Relaxed structures: Fm-3m Al(100) on P4132 Nb3Al2C(100)

13 cells of Al(100) on 2 of Nb3Al2C(100), with [05-1] along [011]; the film is strained by −1.2% and −1.2% in the plane and +1.6% along its normal. The learned potential PET-MAD placed the film on the substrate, for up to three pairs of terminations. DFT then relaxed up to 6 Å on each side of the interface, with the rest of the substrate held and the rest of the film rigid, and the same atoms of each slab alone.

The interface (Al106C14Nb42), relaxed in r2SCAN+rVV10:
162
Lattice="7.0812 7.0812 0 -7.0812 7.0812 0 0 0 38.4" pbc="T T F"
Al -4.86 9.173 7.375
Al 2.221 9.173 7.375
Nb -0.238 0.921 7.599
Nb -0.238 8.002 7.599
Nb 0.284 4.331 8.127
Nb 0.283 11.413 8.127
Al -2.228 5.972 8.184
Al 4.853 5.972 8.184
C -0.903 2.674 8.567
C -0.903 9.755 8.567
Nb -5.025 6.737 8.813
Nb 2.056 6.737 8.813
Al -4.041 4.046 8.95
Al 3.04 4.046 8.95
Nb -2.639 8.597 9.212
Nb 4.442 8.597 9.212
Nb 0.87 2.095 9.905
Nb 0.87 9.177 9.905
Al -0.485 6.569 10.004
Al -0.485 13.65 10.004
Nb -1.438 3.858 10.398
C -4.421 7.979 10.425
C 2.661 7.979 10.425
Nb -1.438 10.939 10.398
Al 1.28 4.802 10.794
Al 1.28 11.883 10.794
Nb -3.22 6.193 10.978
Nb 3.861 6.193 10.978
Nb -3.845 9.734 11.619
Nb 3.236 9.734 11.619
Al -1.275 8.349 11.79
Al 5.806 8.349 11.79
C -2.651 4.428 12.175
Nb -5.623 7.383 12.192
Nb 1.458 7.383 12.192
C -2.651 11.509 12.175
Al 0.497 3.045 12.585
Al 0.497 10.127 12.585
Nb -0.885 5.627 12.751
Nb -0.885 12.709 12.751
Nb -4.426 4.994 13.384
Nb 2.655 4.994 13.384
Al -3.042 7.58 13.566
Al 4.039 7.58 13.566
Nb -2.097 3.219 13.956
C 0.897 6.191 13.974
Nb -2.085 10.307 13.966
C 0.885 13.268 13.97
Al 2.269 2.27 14.348
Al 2.262 9.34 14.357
Nb -0.328 0.872 14.514
Nb -0.318 7.947 14.522
Nb 0.319 4.418 15.16
Nb 0.328 11.491 15.163
Al -2.289 5.797 15.318
Al 4.801 5.805 15.333
C -0.889 2.623 15.713
C -0.859 9.699 15.726
Nb 2.081 6.739 15.788
Nb -5.009 6.753 15.76
Al 3.052 4.035 16.13
Al 3.033 11.102 16.127
Nb -2.655 8.531 16.289
Nb 4.396 8.521 16.295
Nb 0.867 2.067 16.934
Al -0.49 6.557 17.035
Nb 0.881 9.128 17
Al -0.48 13.632 17.05
Nb -1.473 3.847 17.433
Nb -1.43 10.942 17.439
C -4.424 8.007 17.528
C 2.658 7.956 17.581
Al 1.313 4.778 17.908
Al 1.276 11.806 17.921
Nb -3.26 6.181 18.032
Nb 3.88 6.166 18.11
Nb -3.773 9.782 18.712
Nb 3.27 9.757 18.748
Al -1.222 8.345 18.794
Al 5.748 8.305 18.759
Nb -5.666 7.311 19.189
Nb 1.459 7.221 19.297
C -2.613 4.493 19.355
C -2.392 11.59 19.386
Al 0.516 2.875 19.524
Al -1.062 5.756 19.538
Al -0.677 12.597 19.749
Al 0.764 9.893 19.917
Al -4.45 4.981 20.314
Al -3.166 7.486 20.556
Al 3.417 5.261 20.74
Al -1.859 10.149 20.713
Al -1.862 3.385 20.785
Al 3.84 7.936 20.752
Al 0.837 5.069 21.025
Al -0.407 0.847 21.228
Al 2.466 2.538 21.294
Al -0.472 7.683 21.493
Al 2.738 9.882 22.423
Al 0.635 12.879 22.493
Al 2.018 7.149 22.673
Al 0.026 10.196 22.748
Al -3.703 5.465 22.893
Al 4.914 6.561 22.879
Al -0.985 5.079 22.985
Al -1.604 2.27 23.132
Al -2.991 8.185 23.069
Al -2.666 10.937 23.097
Al 1.148 1.568 23.269
Al 1.745 4.358 23.265
Al 1.19 8.729 24.892
Al 1.71 11.405 24.904
Al -0.938 12.005 24.934
Al -2.684 3.866 25.028
Al 0.626 6.074 25.046
Al -2.054 6.571 25.041
Al -4.816 7.024 25.015
Al 3.847 8.21 24.957
Al -1.481 9.28 25.04
Al -0.507 0.522 25.086
Al 0.049 3.327 25.102
Al 3.376 5.527 25.055
Al -4.233 9.787 25.145
Al 1.175 1.659 27.095
Al -1.548 2.203 27.095
Al 1.72 4.382 27.095
Al -1.004 4.927 27.095
Al -3.727 5.471 27.095
Al 4.988 6.561 27.095
Al 2.265 7.106 27.095
Al -0.459 7.65 27.095
Al -3.183 8.195 27.095
Al 2.809 9.829 27.095
Al 0.086 10.374 27.095
Al -2.638 10.919 27.095
Al 0.63 13.098 27.095
Al -0.46 0.566 29.131
Al 0.085 3.29 29.131
Al -2.639 3.835 29.131
Al 3.353 5.469 29.131
Al 0.629 6.013 29.131
Al -2.094 6.558 29.131
Al -4.818 7.103 29.131
Al 3.898 8.192 29.131
Al 1.174 8.737 29.131
Al -1.549 9.282 29.131
Al -4.273 9.826 29.131
Al 1.719 11.461 29.131
Al -1.005 12.005 29.131
Al 1.173 1.657 31.179
Al -1.55 2.201 31.179
Al 1.718 4.38 31.179
Al -1.006 4.925 31.179
Al -3.729 5.47 31.179
Al 4.986 6.559 31.179
Al 2.263 7.104 31.179
Al -0.461 7.648 31.179
Al -3.184 8.193 31.179
Al 2.807 9.827 31.179
Al 0.084 10.372 31.179
Al -2.64 10.917 31.179
Al 0.629 13.095 31.179

The strained slab of Fm-3m Al(100) alone (Al78), relaxed in r2SCAN+rVV10:
78
Lattice="7.0812 7.0812 0 -7.0812 7.0812 0 0 0 24" pbc="T T F"
Al -0.479 0.58 7.033
Al 0.066 3.304 7.033
Al -2.657 3.849 7.033
Al 3.335 5.483 7.033
Al 0.611 6.027 7.033
Al -2.113 6.572 7.033
Al -4.836 7.117 7.033
Al 3.879 8.206 7.033
Al 1.156 8.751 7.033
Al -1.568 9.296 7.033
Al -4.291 9.84 7.033
Al 1.701 11.475 7.033
Al -1.023 12.019 7.033
Al 1.156 1.67 9.041
Al -1.568 2.214 9.041
Al 1.701 4.393 9.041
Al -1.023 4.938 9.041
Al -3.747 5.483 9.041
Al 4.969 6.572 9.041
Al 2.245 7.117 9.041
Al -0.478 7.662 9.041
Al -3.202 8.206 9.041
Al 2.79 9.84 9.041
Al 0.066 10.385 9.041
Al -2.657 10.93 9.041
Al 0.611 13.109 9.041
Al -0.478 0.581 11.043
Al 0.066 3.304 11.043
Al -2.657 3.849 11.043
Al 3.335 5.483 11.043
Al 0.611 6.028 11.043
Al -2.112 6.572 11.043
Al -4.836 7.117 11.043
Al 3.88 8.206 11.043
Al 1.156 8.751 11.043
Al -1.568 9.296 11.043
Al -4.291 9.841 11.043
Al 1.701 11.475 11.043
Al -1.023 12.019 11.043
Al 1.156 1.67 13.017
Al -1.568 2.215 13.017
Al 1.701 4.394 13.017
Al -1.023 4.938 13.017
Al -3.746 5.483 13.017
Al 4.969 6.572 13.017
Al 2.245 7.117 13.017
Al -0.478 7.662 13.017
Al -3.202 8.207 13.017
Al 2.79 9.841 13.017
Al 0.067 10.385 13.017
Al -2.657 10.93 13.017
Al 0.611 13.109 13.017
Al -0.479 0.578 15.053
Al 0.066 3.301 15.053
Al -2.658 3.846 15.053
Al 3.334 5.48 15.053
Al 0.61 6.025 15.053
Al -2.113 6.57 15.053
Al -4.837 7.114 15.053
Al 3.879 8.204 15.053
Al 1.155 8.748 15.053
Al -1.569 9.293 15.053
Al -4.292 9.838 15.053
Al 1.7 11.472 15.053
Al -1.024 12.017 15.053
Al 1.154 1.668 17.101
Al -1.569 2.213 17.101
Al 1.699 4.391 17.101
Al -1.025 4.936 17.101
Al -3.748 5.481 17.101
Al 4.967 6.57 17.101
Al 2.244 7.115 17.101
Al -0.48 7.66 17.101
Al -3.203 8.204 17.101
Al 2.788 9.838 17.101
Al 0.065 10.383 17.101
Al -2.659 10.928 17.101
Al 0.61 13.107 17.101

The interface (Al106C14Nb42), relaxed in r2SCAN+rVV10:
162
Lattice="7.0812 7.0812 0 -7.0812 7.0812 0 0 0 38.4" pbc="T T F"
Nb -3.674 9.784 7.398
Nb 3.408 9.784 7.398
Al -1.211 1.227 7.494
Al -1.211 8.309 7.494
C -2.685 4.335 7.894
C -2.685 11.416 7.894
Al 0.618 3.098 8.147
Nb -5.634 7.479 8.076
Nb 1.447 7.479 8.076
Al 0.618 10.18 8.147
Nb -1.05 5.552 8.396
Nb -1.05 12.633 8.396
Nb -4.407 5.018 9.036
Nb 2.674 5.018 9.036
Al -3.059 7.577 9.201
Al 4.022 7.577 9.201
C 0.828 6.151 9.532
C 0.828 13.232 9.532
Nb -2.078 3.198 9.685
Nb -2.078 10.279 9.685
Al 2.272 2.285 10.012
Al 2.272 9.366 10.012
Nb -0.31 0.871 10.204
Nb -0.31 7.952 10.204
Nb 0.309 4.458 10.788
Nb 0.309 11.539 10.788
Al -2.277 5.825 10.979
Al 4.804 5.825 10.979
C -0.851 2.649 11.39
Nb -5.009 6.78 11.363
Nb 2.072 6.78 11.363
C -0.85 9.731 11.39
Al -4.047 4.059 11.762
Al 3.035 4.059 11.762
Nb -2.651 8.54 11.977
Nb 4.43 8.54 11.977
Nb 0.885 2.087 12.579
Nb 0.885 9.168 12.579
Al -0.498 6.583 12.761
Al 6.583 6.583 12.761
Nb -1.454 3.857 13.148
C -4.426 7.966 13.148
C 2.655 7.966 13.148
Nb -1.454 10.938 13.148
Al 1.272 4.813 13.535
Al 1.272 11.894 13.535
Nb -3.226 6.205 13.71
Nb 3.858 6.218 13.709
Nb -3.866 9.752 14.347
Nb 3.223 9.751 14.359
Al -1.264 1.279 14.534
Al -1.27 8.361 14.527
C -2.667 4.454 14.916
C 4.403 4.464 14.899
Nb -5.632 7.406 14.923
Nb 1.447 7.414 14.915
Al 0.502 3.057 15.324
Al 0.5 10.134 15.325
Nb -0.872 5.63 15.49
Nb -0.879 12.713 15.492
Nb 2.653 5.031 16.134
Nb -4.426 5.009 16.153
Al -3.054 7.594 16.263
Al 4.031 7.605 16.273
Nb -2.113 10.308 16.624
Nb -2.093 3.232 16.651
C 0.905 6.225 16.722
C 0.884 13.277 16.721
Al -4.815 9.333 17.068
Al 2.255 9.34 17.099
Nb -0.353 7.951 17.241
Nb -0.319 0.889 17.27
Nb 0.276 4.46 17.967
Al -2.297 5.842 17.994
Al 4.838 5.864 18.005
Nb 0.271 11.517 17.97
C -1.033 9.81 18.442
C -0.914 2.721 18.495
Nb -4.992 6.752 18.471
Nb 2.108 6.803 18.523
Al 3.034 4.051 18.747
Al 3.014 11.076 18.857
Nb -2.702 8.544 18.975
Nb 4.48 8.542 18.951
Al 0.891 2.092 19.5
Al 0.626 9.185 19.453
Al -0.495 6.595 19.775
Al 6.643 6.717 19.853
Al -1.581 3.885 20.075
Al -1.536 10.993 20.137
Al 1.396 4.982 20.592
Al -3.286 6.181 20.63
Al 3.955 6.251 20.596
Al 1.219 11.858 20.708
Al 2.62 8.68 20.916
Al -4.073 9.749 21.11
Al -1.475 8.396 21.369
Al 5.382 8.525 21.58
Al 0.841 1.553 22.46
Al 0.624 7.104 22.573
Al -0.656 13.133 22.576
Al -0.179 10.306 22.681
Al 3.926 4.793 22.836
Al -1.603 3.819 22.887
Al -4.944 6.183 22.908
Al 2.657 10.476 22.884
Al 1.139 4.326 23.064
Al -2.22 6.516 23.079
Al 3.315 7.511 23.107
Al -2.833 9.274 23.34
Al -0.047 2.72 24.944
Al -6.588 7.157 24.929
Al 1.587 8.788 24.926
Al 4.343 9.286 24.94
Al 1.025 11.54 24.919
Al -3.318 4.91 24.982
Al -0.547 5.474 24.955
Al 2.152 6.03 24.997
Al 4.928 6.555 24.993
Al -1.045 8.179 25.03
Al -1.629 10.949 25.016
Al 2.663 3.32 25.094
Al -3.881 7.627 25.083
Al -1.122 1.126 27.042
Al 1.601 1.67 27.042
Al -1.667 3.849 27.042
Al 1.057 4.394 27.042
Al 3.78 4.939 27.042
Al -4.935 6.028 27.042
Al -2.212 6.573 27.042
Al 0.512 7.117 27.042
Al 3.235 7.662 27.042
Al -2.756 9.296 27.042
Al -0.033 9.841 27.042
Al 2.691 10.386 27.042
Al -0.578 12.565 27.042
Al -0.036 2.759 29.078
Al 2.688 3.304 29.078
Al -3.304 4.938 29.078
Al -0.581 5.482 29.078
Al 2.143 6.027 29.078
Al 4.867 6.572 29.078
Al -6.572 7.117 29.078
Al -3.849 7.661 29.078
Al -1.125 8.206 29.078
Al 1.598 8.751 29.078
Al 4.322 9.295 29.078
Al -1.67 10.929 29.078
Al 1.054 11.474 29.078
Al -1.125 1.124 31.126
Al 1.599 1.669 31.126
Al -1.669 3.847 31.126
Al 1.054 4.392 31.126
Al 3.778 4.937 31.126
Al -4.937 6.026 31.126
Al -2.214 6.571 31.126
Al 0.51 7.116 31.126
Al 3.233 7.66 31.126
Al -2.759 9.294 31.126
Al -0.035 9.839 31.126
Al 2.688 10.384 31.126
Al -0.58 12.563 31.126

The interface (Al106C14Nb42), relaxed in r2SCAN+rVV10:
162
Lattice="7.0812 7.0812 0 -7.0812 7.0812 0 0 0 38.4" pbc="T T F"
C -2.552 4.5 7.359
Nb -5.492 7.45 7.383
Nb 1.589 7.45 7.383
C -2.552 11.582 7.359
Al 0.4 2.97 7.522
Al 0.4 10.052 7.522
Nb -0.827 5.526 7.633
Nb -0.827 12.607 7.633
Nb -4.379 4.99 8.166
Nb 2.702 4.99 8.166
Al -2.957 7.614 8.428
Al 4.124 7.614 8.428
C -6.181 6.184 8.829
C 0.901 6.184 8.829
Nb -2.094 3.253 8.995
Nb -2.094 10.335 8.995
Al 2.28 2.288 9.29
Al 2.28 9.369 9.29
Nb -0.319 0.88 9.427
Nb -0.319 7.962 9.427
Nb 0.309 4.469 10.04
Nb 0.309 11.55 10.04
Al -2.279 5.838 10.242
Al 4.802 5.838 10.242
Nb -4.982 6.764 10.633
Nb 2.099 6.764 10.633
C -0.85 2.65 10.667
C -0.85 9.731 10.667
Al -4.04 4.067 11.023
Al 3.041 4.067 11.023
Nb -2.655 8.532 11.233
Nb 4.426 8.532 11.233
Nb 0.891 2.083 11.849
Nb 0.891 9.165 11.849
Al -0.497 6.584 12.02
Al 6.585 6.584 12.02
Nb -1.454 3.857 12.407
C -4.426 7.966 12.407
C 2.655 7.966 12.407
Nb -1.454 10.938 12.407
Al 1.272 4.813 12.794
Al 1.272 11.894 12.794
Nb -3.224 6.196 12.976
Nb 3.857 6.196 12.976
Nb -3.858 9.732 13.627
Nb 3.212 9.737 13.623
Al 5.803 8.349 13.795
Al -1.269 8.355 13.794
C -2.666 4.44 14.179
Nb -5.625 7.401 14.173
Nb 1.458 7.406 14.172
C -2.649 11.504 14.187
Al 0.5 3.041 14.564
Al 0.504 10.131 14.585
Nb -0.878 5.626 14.744
Nb -0.876 12.702 14.749
Nb -4.438 4.996 15.393
Nb 2.666 4.995 15.391
Al -3.045 7.596 15.556
Al 4.023 7.589 15.559
Nb -2.114 3.214 15.921
C -6.176 6.219 15.987
C 0.925 6.222 15.961
Nb -2.089 10.292 15.969
Al -4.831 9.311 16.36
Al 2.235 9.308 16.39
Nb -0.342 0.861 16.491
Nb -0.323 7.943 16.488
Nb 0.305 4.449 17.134
Nb 0.263 11.521 17.199
Al -2.259 5.84 17.261
Al 4.828 5.838 17.261
C -0.967 2.653 17.659
C -0.926 9.759 17.738
Nb 2.116 6.749 17.763
Nb -4.975 6.76 17.755
Al 3.05 3.976 18.032
Al 2.985 11.102 18.038
Nb -2.597 8.542 18.356
Nb 4.389 8.547 18.368
Nb 0.76 2.136 18.848
Al -0.41 6.718 18.98
Nb 0.795 9.269 18.953
Al 6.611 6.65 19.061
Al -1.418 3.873 19.273
Al 1.301 4.855 19.8
Al 4.021 5.845 19.88
Al -3.135 5.946 19.876
Al 1.206 11.874 19.916
Al -3.633 10.066 20.521
Al 3.303 10.131 20.508
Al -5.207 7.42 20.557
Al 2.139 7.541 20.608
Al 5.454 8.363 20.827
Al -1.289 8.604 20.801
Al 0.793 2.72 21.417
Al -0.875 5.818 21.354
Al -0.941 12.844 21.709
Al 0.917 9.816 21.884
Al -2.872 4.728 22.724
Al 3.592 6.395 22.71
Al 1.547 12.427 22.767
Al -1.672 10.36 22.851
Al 2.694 3.77 23.011
Al 0.759 7.126 23.024
Al 3.586 9.117 22.966
Al -2.16 7.524 23.054
Al -4.911 8.06 23.098
Al -0.664 1.349 23.189
Al -0.05 4.296 23.264
Al -0.02 11.313 24.89
Al -1.729 3.187 25.025
Al 4.397 4.82 24.955
Al 1.667 5.399 25.035
Al -3.827 6.396 24.981
Al -6.558 6.901 25.023
Al -0.541 8.656 24.982
Al -3.259 9.201 25.014
Al 2.647 10.803 24.959
Al 1.083 2.625 25.116
Al -1.12 5.947 25.087
Al 4.841 7.48 25.053
Al 2.17 8.1 25.077
Al -0.564 1.541 27.071
Al 2.704 3.72 27.071
Al -0.02 4.265 27.071
Al -2.743 4.81 27.071
Al 3.249 6.444 27.071
Al 0.525 6.988 27.071
Al -2.198 7.533 27.071
Al -4.922 8.078 27.071
Al 3.793 9.167 27.071
Al 1.07 9.712 27.071
Al -1.654 10.257 27.071
Al 1.615 12.436 27.071
Al -1.109 12.98 27.071
Al 1.069 2.628 29.106
Al -1.655 3.173 29.106
Al 4.337 4.807 29.106
Al 1.614 5.352 29.106
Al -1.11 5.896 29.106
Al -3.834 6.441 29.106
Al -6.557 6.986 29.106
Al 4.882 7.53 29.106
Al 2.158 8.075 29.106
Al -0.565 8.62 29.106
Al -3.289 9.165 29.106
Al 2.703 10.799 29.106
Al -0.021 11.343 29.106
Al -0.566 1.539 31.155
Al 2.702 3.718 31.155
Al -0.021 4.263 31.155
Al -2.745 4.808 31.155
Al 3.247 6.442 31.155
Al 0.523 6.986 31.155
Al -2.2 7.531 31.155
Al -4.924 8.076 31.155
Al 3.792 9.165 31.155
Al 1.068 9.71 31.155
Al -1.656 10.255 31.155
Al 1.613 12.433 31.155
Al -1.111 12.978 31.155
